Relaxed structures from a DFT study of these cases, among others:
- a parallel bilayer of PtSe2 on ZrS2 in AbC AbC stacking; sites lettered from the bottom, anions in capitals, strained to a common lattice
- a parallel bilayer of PtSe2 on ZrS2 in AbC BcA stacking; sites lettered from the bottom, anions in capitals, strained to a common lattice
- a parallel bilayer of PtSe2 on ZrS2 midway between AbC AbC and AbC BcA stacking; sites lettered from the bottom, anions in capitals, strained to a common lattice
- a parallel bilayer of PtSe2 on ZrS2 in AbC CaB stacking; sites lettered from the bottom, anions in capitals, strained to a common lattice
- a parallel bilayer of PtSe2 on ZrS2 sliding from AbC AbC to AbC BcA stacking; sites lettered from the bottom, anions in capitals, strained to a common lattice
- a parallel bilayer of PtSe2 on ZrS2 with its upper layer shifted 1/6 of the cell's long diagonal from AbC CaB stacking; sites lettered from the bottom, anions in capitals, strained to a common lattice
- a parallel bilayer of PtSe2 on ZrS2 with its upper layer shifted 5/12 of the cell's long diagonal from AbC CaB stacking; sites lettered from the bottom, anions in capitals, strained to a common lattice
- a parallel bilayer of PtSe2 on ZrS2 with its upper layer shifted 7/12 of the cell's long diagonal from AbC CaB stacking; sites lettered from the bottom, anions in capitals, strained to a common lattice

They can include metastable forms, forms that only their symmetry keeps from distorting, and reference structures, such as a clean host or a free molecule. Many lattices were held, and may come from another functional.

A free-standing sheet (2 S and 1 Zr atoms), relaxed in r2SCAN+rVV10:
3
Lattice="3.1888 -1.841 0 3.1888 1.841 0 0 0 17" pbc="T T F"
S 0 0 7.06
Zr 2.126 0 8.5
S 4.252 0 9.94

A free-standing sheet (1 Pt, 2 S, 2 Se and 1 Zr atoms), relaxed in r2SCAN+rVV10:
6
Lattice="3.1888 -1.841 0 3.1888 1.841 0 0 0 23" pbc="T T F"
S 0 0 6.894
Zr 2.126 0 8.333
S 4.252 0 9.774
Se 4.252 0 13.447
Pt 0 0 14.777
Se 2.126 0 16.106

A free-standing sheet (1 Pt, 2 S, 2 Se and 1 Zr atoms), relaxed in r2SCAN+rVV10 with the layers' lateral shift held:
6
Lattice="3.1888 -1.841 0 3.1888 1.841 0 0 0 23" pbc="T T F"
S 0 0 7.029
Zr 2.13 0 8.469
S 4.248 0 9.91
Se 5.318 0 13.312
Pt 1.061 0 14.641
Se 3.187 0 15.971

A free-standing sheet (1 Pt, 2 S, 2 Se and 1 Zr atoms), relaxed in r2SCAN+rVV10:
6
Lattice="3.1888 -1.841 0 3.1888 1.841 0 0 0 23" pbc="T T F"
S 0 0 7.229
Zr 2.126 0 8.668
S 4.252 0 10.112
Se 0 0 13.114
Pt 2.126 0 14.438
Se 4.252 0 15.771

A free-standing sheet (1 Pt, 2 S, 2 Se and 1 Zr atoms), relaxed in r2SCAN+rVV10 with the layers' lateral shift held:
6
Lattice="3.1888 -1.841 0 3.1888 1.841 0 0 0 23" pbc="T T F"
S 6.376 0 7.188
Zr 2.126 0 8.627
S 4.253 0 10.07
Se 0.529 0 13.154
Pt 2.659 0 14.48
Se 4.784 0 15.811

A free-standing sheet (1 Pt, 2 S, 2 Se and 1 Zr atoms), relaxed in r2SCAN+rVV10 with the layers' lateral shift held:
6
Lattice="3.1888 -1.841 0 3.1888 1.841 0 0 0 23" pbc="T T F"
S 6.376 0 7.14
Zr 2.128 0 8.58
S 4.251 0 10.022
Se 1.062 0 13.201
Pt 3.19 0 14.529
Se 5.315 0 15.859

A free-standing sheet (1 Pt, 2 S, 2 Se and 1 Zr atoms), relaxed in r2SCAN+rVV10 with the layers' lateral shift held:
6
Lattice="3.1888 -1.841 0 3.1888 1.841 0 0 0 23" pbc="T T F"
S 6.376 0 7.144
Zr 2.13 0 8.583
S 4.249 0 10.025
Se 1.595 0 13.197
Pt 3.72 0 14.526
Se 5.846 0 15.856

A free-standing sheet (1 Pt, 2 S, 2 Se and 1 Zr atoms), relaxed in r2SCAN+rVV10:
6
Lattice="3.1888 -1.841 0 3.1888 1.841 0 0 0 23" pbc="T T F"
S 0 0 7.163
Zr 2.126 0 8.602
S 4.252 0 10.043
Se 2.126 0 13.179
Pt 4.252 0 14.507
Se 0 0 15.837

A free-standing sheet (1 Pt, 2 S, 2 Se and 1 Zr atoms), relaxed in r2SCAN+rVV10 with the layers' lateral shift held:
6
Lattice="3.1888 -1.841 0 3.1888 1.841 0 0 0 23" pbc="T T F"
S 0.001 0 7.019
Zr 2.12 0 8.459
S 4.257 0 9.899
Se 3.186 0 13.322
Pt 5.316 0 14.651
Se 1.064 0 15.981

A free-standing sheet (2 S and 1 Zr atoms), relaxed in rev-vdW-DF2:
3
Lattice="3.192 -1.8429 0 3.192 1.8429 0 0 0 17" pbc="T T F"
S 0 0 7.056
Zr 2.128 0 8.5
S 4.256 0 9.944

A free-standing sheet (1 Pt and 2 Se atoms), relaxed in rev-vdW-DF2:
3
Lattice="3.192 -1.8429 0 3.192 1.8429 0 0 0 17" pbc="T T F"
Se 0 0 7.154
Pt 2.128 0 8.5
Se 4.256 0 9.846

A free-standing sheet (1 Pt, 2 S, 2 Se and 1 Zr atoms), relaxed in rev-vdW-DF2:
6
Lattice="3.192 -1.8429 0 3.192 1.8429 0 0 0 23" pbc="T T F"
S 0 0 6.925
Zr 2.128 0 8.369
S 4.256 0 9.815
Se 4.256 0 13.382
Pt 0 0 14.728
Se 2.128 0 16.075

A free-standing sheet (1 Pt, 2 S, 2 Se and 1 Zr atoms), relaxed in rev-vdW-DF2 with the layers' lateral shift held:
6
Lattice="3.192 -1.8429 0 3.192 1.8429 0 0 0 23" pbc="T T F"
S 0 0 7.058
Zr 2.133 0 8.501
S 4.252 0 9.949
Se 5.323 0 13.25
Pt 1.062 0 14.595
Se 3.191 0 15.942

A free-standing sheet (1 Pt, 2 S, 2 Se and 1 Zr atoms), relaxed in rev-vdW-DF2:
6
Lattice="3.192 -1.8429 0 3.192 1.8429 0 0 0 23" pbc="T T F"
S 0 0 7.267
Zr 2.128 0 8.71
S 4.256 0 10.163
Se 0 0 13.042
Pt 2.128 0 14.382
Se 4.256 0 15.731

A free-standing sheet (1 Pt, 2 S, 2 Se and 1 Zr atoms), relaxed in rev-vdW-DF2 with the layers' lateral shift held:
6
Lattice="3.192 -1.8429 0 3.192 1.8429 0 0 0 23" pbc="T T F"
S 6.382 0 7.221
Zr 2.129 0 8.664
S 4.257 0 10.115
Se 0.53 0 13.088
Pt 2.662 0 14.429
Se 4.789 0 15.778

A free-standing sheet (1 Pt, 2 S, 2 Se and 1 Zr atoms), relaxed in rev-vdW-DF2 with the layers' lateral shift held:
6
Lattice="3.192 -1.8429 0 3.192 1.8429 0 0 0 23" pbc="T T F"
S 6.381 0 7.17
Zr 2.134 0 8.613
S 4.254 0 10.062
Se 1.063 0 13.138
Pt 3.193 0 14.482
Se 5.32 0 15.829

A free-standing sheet (1 Pt, 2 S, 2 Se and 1 Zr atoms), relaxed in rev-vdW-DF2 with the layers' lateral shift held:
6
Lattice="3.192 -1.8429 0 3.192 1.8429 0 0 0 23" pbc="T T F"
S 6.381 0 7.17
Zr 2.134 0 8.613
S 4.253 0 10.061
Se 1.596 0 13.137
Pt 3.724 0 14.483
Se 5.851 0 15.83

A free-standing sheet (1 Pt, 2 S, 2 Se and 1 Zr atoms), relaxed in rev-vdW-DF2:
6
Lattice="3.192 -1.8429 0 3.192 1.8429 0 0 0 23" pbc="T T F"
S 0 0 7.185
Zr 2.128 0 8.629
S 4.256 0 10.076
Se 2.128 0 13.122
Pt 4.256 0 14.468
Se 0 0 15.815

A free-standing sheet (1 Pt, 2 S, 2 Se and 1 Zr atoms), relaxed in rev-vdW-DF2 with the layers' lateral shift held:
6
Lattice="3.192 -1.8429 0 3.192 1.8429 0 0 0 23" pbc="T T F"
S 0.003 0 7.044
Zr 2.119 0 8.488
S 4.262 0 9.935
Se 3.189 0 13.263
Pt 5.321 0 14.609
Se 1.065 0 15.956

A free-standing sheet (2 S and 1 Zr atoms), relaxed in optB86b-vdW:
3
Lattice="3.1886 -1.8409 0 3.1886 1.8409 0 0 0 17" pbc="T T F"
S 0 0 7.054
Zr 2.126 0 8.5
S 4.251 0 9.946

A free-standing sheet (1 Pt and 2 Se atoms), relaxed in optB86b-vdW:
3
Lattice="3.1886 -1.8409 0 3.1886 1.8409 0 0 0 17" pbc="T T F"
Se 0 0 7.153
Pt 2.126 0 8.5
Se 4.251 0 9.847

A free-standing sheet (1 Pt, 2 S, 2 Se and 1 Zr atoms), relaxed in optB86b-vdW:
6
Lattice="3.1886 -1.8409 0 3.1886 1.8409 0 0 0 23" pbc="T T F"
S 0 0 6.922
Zr 2.126 0 8.368
S 4.251 0 9.816
Se 4.251 0 13.382
Pt 0 0 14.73
Se 2.126 0 16.078

A free-standing sheet (1 Pt, 2 S, 2 Se and 1 Zr atoms), relaxed in optB86b-vdW with the layers' lateral shift held:
6
Lattice="3.1886 -1.8409 0 3.1886 1.8409 0 0 0 23" pbc="T T F"
S 0 0 7.053
Zr 2.13 0 8.499
S 4.247 0 9.948
Se 5.318 0 13.252
Pt 1.061 0 14.598
Se 3.187 0 15.946

A free-standing sheet (1 Pt, 2 S, 2 Se and 1 Zr atoms), relaxed in optB86b-vdW:
6
Lattice="3.1886 -1.8409 0 3.1886 1.8409 0 0 0 23" pbc="T T F"
S 0 0 7.261
Zr 2.126 0 8.705
S 4.251 0 10.16
Se 0 0 13.046
Pt 2.126 0 14.387
Se 4.251 0 15.738

A free-standing sheet (1 Pt, 2 S, 2 Se and 1 Zr atoms), relaxed in optB86b-vdW with the layers' lateral shift held:
6
Lattice="3.1886 -1.8409 0 3.1886 1.8409 0 0 0 23" pbc="T T F"
S 6.375 0 7.215
Zr 2.127 0 8.659
S 4.252 0 10.112
Se 0.529 0 13.091
Pt 2.659 0 14.434
Se 4.784 0 15.785

A free-standing sheet (1 Pt, 2 S, 2 Se and 1 Zr atoms), relaxed in optB86b-vdW with the layers' lateral shift held:
6
Lattice="3.1886 -1.8409 0 3.1886 1.8409 0 0 0 23" pbc="T T F"
S 6.374 0 7.165
Zr 2.131 0 8.61
S 4.249 0 10.061
Se 1.062 0 13.14
Pt 3.19 0 14.486
Se 5.314 0 15.835

A free-standing sheet (1 Pt, 2 S, 2 Se and 1 Zr atoms), relaxed in optB86b-vdW with the layers' lateral shift held:
6
Lattice="3.1886 -1.8409 0 3.1886 1.8409 0 0 0 23" pbc="T T F"
S 6.375 0 7.165
Zr 2.132 0 8.61
S 4.248 0 10.06
Se 1.595 0 13.14
Pt 3.72 0 14.486
Se 5.845 0 15.835

A free-standing sheet (1 Pt, 2 S, 2 Se and 1 Zr atoms), relaxed in optB86b-vdW:
6
Lattice="3.1886 -1.8409 0 3.1886 1.8409 0 0 0 23" pbc="T T F"
S 0 0 7.181
Zr 2.126 0 8.626
S 4.251 0 10.076
Se 2.126 0 13.124
Pt 4.251 0 14.47
Se 0 0 15.819

A free-standing sheet (1 Pt, 2 S, 2 Se and 1 Zr atoms), relaxed in optB86b-vdW with the layers' lateral shift held:
6
Lattice="3.1886 -1.8409 0 3.1886 1.8409 0 0 0 23" pbc="T T F"
S 0.002 0 7.04
Zr 2.117 0 8.485
S 4.257 0 9.934
Se 3.186 0 13.265
Pt 5.315 0 14.612
Se 1.064 0 15.96

A free-standing sheet (2 S and 1 Zr atoms), relaxed in LDA:
3
Lattice="3.1548 -1.8214 0 3.1548 1.8214 0 0 0 17" pbc="T T F"
S 0 0 7.073
Zr 2.103 0 8.5
S 4.206 0 9.927

A free-standing sheet (1 Pt and 2 Se atoms), relaxed in LDA:
3
Lattice="3.1548 -1.8214 0 3.1548 1.8214 0 0 0 17" pbc="T T F"
Se 0 0 7.184
Pt 2.103 0 8.5
Se 4.206 0 9.816

A free-standing sheet (1 Pt, 2 S, 2 Se and 1 Zr atoms), relaxed in LDA:
6
Lattice="3.1548 -1.8214 0 3.1548 1.8214 0 0 0 23" pbc="T T F"
S 0 0 7.024
Zr 2.103 0 8.451
S 4.206 0 9.882
Se 4.206 0 13.341
Pt 0 0 14.659
Se 2.103 0 15.976

A free-standing sheet (1 Pt, 2 S, 2 Se and 1 Zr atoms), relaxed in LDA with the layers' lateral shift held:
6
Lattice="3.1548 -1.8214 0 3.1548 1.8214 0 0 0 23" pbc="T T F"
S 6.308 0 7.162
Zr 2.108 0 8.589
S 4.203 0 10.022
Se 5.26 0 13.203
Pt 1.05 0 14.519
Se 3.154 0 15.838

A free-standing sheet (1 Pt, 2 S, 2 Se and 1 Zr atoms), relaxed in LDA:
6
Lattice="3.1548 -1.8214 0 3.1548 1.8214 0 0 0 23" pbc="T T F"
S 0 0 7.397
Zr 2.103 0 8.821
S 4.206 0 10.265
Se 0 0 12.969
Pt 2.103 0 14.28
Se 4.206 0 15.601

A free-standing sheet (1 Pt, 2 S, 2 Se and 1 Zr atoms), relaxed in LDA with the layers' lateral shift held:
6
Lattice="3.1548 -1.8214 0 3.1548 1.8214 0 0 0 23" pbc="T T F"
S 6.306 0 7.346
Zr 2.107 0 8.771
S 4.206 0 10.212
Se 0.524 0 13.019
Pt 2.631 0 14.332
Se 4.732 0 15.653

A free-standing sheet (1 Pt, 2 S, 2 Se and 1 Zr atoms), relaxed in LDA with the layers' lateral shift held:
6
Lattice="3.1548 -1.8214 0 3.1548 1.8214 0 0 0 23" pbc="T T F"
S 6.305 0 7.287
Zr 2.111 0 8.712
S 4.203 0 10.149
Se 1.051 0 13.078
Pt 3.156 0 14.394
Se 5.257 0 15.713

A free-standing sheet (1 Pt, 2 S, 2 Se and 1 Zr atoms), relaxed in LDA with the layers' lateral shift held:
6
Lattice="3.1548 -1.8214 0 3.1548 1.8214 0 0 0 23" pbc="T T F"
S 6.305 0 7.28
Zr 2.111 0 8.706
S 4.202 0 10.141
Se 1.578 0 13.084
Pt 3.681 0 14.402
Se 5.783 0 15.72

A free-standing sheet (1 Pt, 2 S, 2 Se and 1 Zr atoms), relaxed in LDA:
6
Lattice="3.1548 -1.8214 0 3.1548 1.8214 0 0 0 23" pbc="T T F"
S 0 0 7.296
Zr 2.103 0 8.722
S 4.206 0 10.156
Se 2.103 0 13.068
Pt 4.206 0 14.386
Se 0 0 15.704

A free-standing sheet (1 Pt, 2 S, 2 Se and 1 Zr atoms), relaxed in LDA with the layers' lateral shift held:
6
Lattice="3.1548 -1.8214 0 3.1548 1.8214 0 0 0 23" pbc="T T F"
S 0.004 0 7.148
Zr 2.094 0 8.574
S 4.212 0 10.007
Se 3.153 0 13.217
Pt 5.259 0 14.535
Se 1.052 0 15.852

A free-standing sheet (1 Pt, 2 S, 2 Se and 1 Zr atoms), relaxed in r2SCAN+rVV10 with the layers' lateral shift held:
6
Lattice="3.1888 -1.841 0 3.1888 1.841 0 0 0 23" pbc="T T F"
S 3.187 1.841 7.091
Zr 2.128 -0.004 8.531
S 4.251 0.004 9.972
Se 1.062 0.457 13.25
Pt 3.189 0.462 14.579
Se 5.314 0.462 15.909
